Relaxed point defects in ZnO (Pm-3n)

Each is one defect in a periodic cell, named by the atoms that it adds and removes. Nearby atoms may have rearranged, and its site needn't be the most stable one. Unless it was free, the lattice is the bulk crystal's, which may come from another functional.

O in place of one Zn atom (O25Zn23, charge -2), loosely relaxed in r2SCAN:
48
Lattice="5.5801 -5.5801 -5.5801 5.5801 5.5801 -5.5801 5.5801 -5.5801 5.5801" pbc="T T T"
O 12.046 -1.368 -8.801
Zn 9.776 0.208 -8.338
O 10.629 -1.488 -8.186
Zn 11.142 -2.884 -6.968
O 8.33 -0.049 -6.972
O 7.05 2.71 -5.789
Zn 13.941 -4.135 -5.586
O 6.978 -2.826 -5.551
O 9.75 -2.801 -5.564
O 12.551 -2.744 -5.611
Zn 8.371 -1.431 -5.598
Zn 8.428 1.341 -5.615
Zn 8.364 -4.236 -5.534
O 8.929 -5.655 -4.448
Zn 5.749 2.746 -4.267
O 13.936 -5.48 -4.175
Zn 5.558 -2.796 -4.161
Zn 11.151 -2.8 -4.213
O 8.343 -0.029 -4.183
Zn 9.727 -5.588 -2.785
Zn 12.542 -5.558 -2.787
O 11.195 -4.161 -2.833
O 5.487 -4.054 -2.755
O 5.562 -1.36 -2.757
O 11.097 -1.385 -2.83
Zn 4.138 0 -2.792
Zn 6.952 -0.01 -2.782
Zn 9.729 0.014 -2.793
O 5.572 1.379 -2.839
O 11.226 -6.988 -2.738
Zn 11.162 -8.36 -1.361
Zn 5.641 -2.795 -1.354
Zn 11.117 -2.805 -1.446
O 2.711 -0.009 -1.439
O 8.35 0.028 -1.386
O 8.75 -5.466 -1.226
Zn 8.354 -6.908 -0.089
O 9.754 -8.346 0.004
Zn 8.429 -4.111 0.034
O 4.234 -2.881 0.033
O 9.828 -2.681 0.027
Zn 2.8 -1.446 -0.014
O 7.02 -2.715 0.067
Zn 8.417 -1.328 0.075
O 8.309 -5.557 1.411
Zn 5.576 -2.746 1.433
Zn 6.924 -5.582 2.774
O 5.532 -4.178 2.816
